Relaxed structures from a DFT study of a free-standing (111) film of 4 cation layers cut from polar orthorhombic (Pca21) ZrO2; polar axis c, with 1 × (OH⁻ added on the positive face and H⁺ added on the negative face) per 46 Å² cell

They can include metastable forms, forms that only their symmetry keeps from distorting, and reference structures, such as a clean host or a free molecule. Many lattices were held, and may come from another functional. Learned potentials proposed many of the starting structures, and made any amorphous part.

A film (2 H, 33 O and 16 Zr atoms), relaxed in r2SCAN+rVV10:
51
Lattice="7.1749 0 0 3.5716 6.3778 0 0 0 27" pbc="T T F"
H 5.668 5.344 7.024
O 5.664 4.591 7.625
O 0.712 0.344 8.102
O 8.718 5.736 8.116
O 3.629 2.533 8.285
Zr 3.597 4.908 8.77
Zr 5.232 1.295 9.029
Zr 1.809 1.73 9.047
O 6.881 2.6 9.039
Zr 7.181 4.66 9.147
O 3.333 0.301 9.688
O 9.098 3.756 9.809
O 5.012 4.686 10.14
O 6.347 0.012 10.293
O 4.629 2.058 10.97
O 1.557 1.44 11.066
O 7.226 4.628 11.347
Zr 3.456 0.447 11.838
Zr 5.334 3.711 11.947
Zr 8.828 3.385 11.993
Zr 7.156 0.222 12.117
O 3.323 4.491 12.259
O 6.945 2.295 12.643
O 5.447 5.799 12.812
O 5.13 0.161 12.933
O 2.856 2.018 13.172
O 8.2 4.047 13.966
O 5.167 3.471 14.066
O 7.213 0.277 14.373
Zr 7.014 2.465 14.766
Zr 8.928 5.703 14.904
Zr 5.203 5.411 15.022
O 3.346 0.129 15.121
Zr 3.565 2.282 15.059
O 3.323 4.302 15.628
O 5.413 1.445 15.738
O 1.557 2.103 15.845
O 6.473 4.037 16.177
O 8.738 5.532 17.001
O 4.57 6.068 16.962
O 3.63 2.338 17.328
Zr 1.72 1.45 17.791
Zr 3.404 4.447 17.838
Zr 5.141 0.988 17.85
O 6.866 2.033 18.139
Zr 6.976 4.344 18.08
O 3.266 0.115 18.57
O 8.845 3.461 18.59
O 5.116 4.114 18.823
O 9.826 5.997 19.211
H 10.326 6.289 19.976

A film (2 H, 33 O and 16 Zr atoms), relaxed in r2SCAN+rVV10:
51
Lattice="7.1749 0 0 3.5716 6.3778 0 0 0 27.1" pbc="T T F"
H 8.71 3.78 6.99
O 8.137 3.334 7.622
O 0.971 0.115 8.213
O 8.808 5.858 8.27
O 3.645 2.616 8.44
Zr 1.742 1.77 9.032
Zr 3.479 4.985 9.049
Zr 5.132 1.378 9.226
Zr 7.335 4.587 9.305
O 6.827 2.515 9.409
O 3.373 0.262 9.811
O 9.116 3.794 10.059
O 5.183 4.541 10.055
O 6.406 0.005 10.447
O 1.583 1.442 11.156
O 4.584 2.061 11.161
O 7.271 4.645 11.507
Zr 3.455 0.437 11.95
Zr 5.387 3.731 12.032
Zr 8.873 3.355 12.147
Zr 7.188 0.258 12.277
O 3.392 4.49 12.316
O 6.962 2.312 12.775
O 5.457 5.794 12.919
O 5.155 0.163 13.065
O 2.837 2.001 13.328
O 8.236 4.047 14.111
O 5.187 3.473 14.178
O 7.242 0.284 14.507
Zr 7.033 2.477 14.904
Zr 8.944 5.715 15.031
Zr 3.585 2.287 15.189
Zr 5.224 5.403 15.154
O 3.364 0.126 15.251
O 3.349 4.305 15.758
O 5.434 1.45 15.87
O 1.575 2.109 15.985
O 6.487 4.037 16.31
O 8.759 5.534 17.133
O 4.594 6.065 17.093
O 3.651 2.339 17.461
Zr 1.739 1.451 17.922
Zr 5.162 0.988 17.985
Zr 3.425 4.447 17.971
Zr 6.997 4.348 18.216
O 6.886 2.034 18.272
O 3.288 0.115 18.703
O 8.864 3.464 18.723
O 5.137 4.116 18.958
O 9.849 5.998 19.344
H 10.348 6.289 20.11
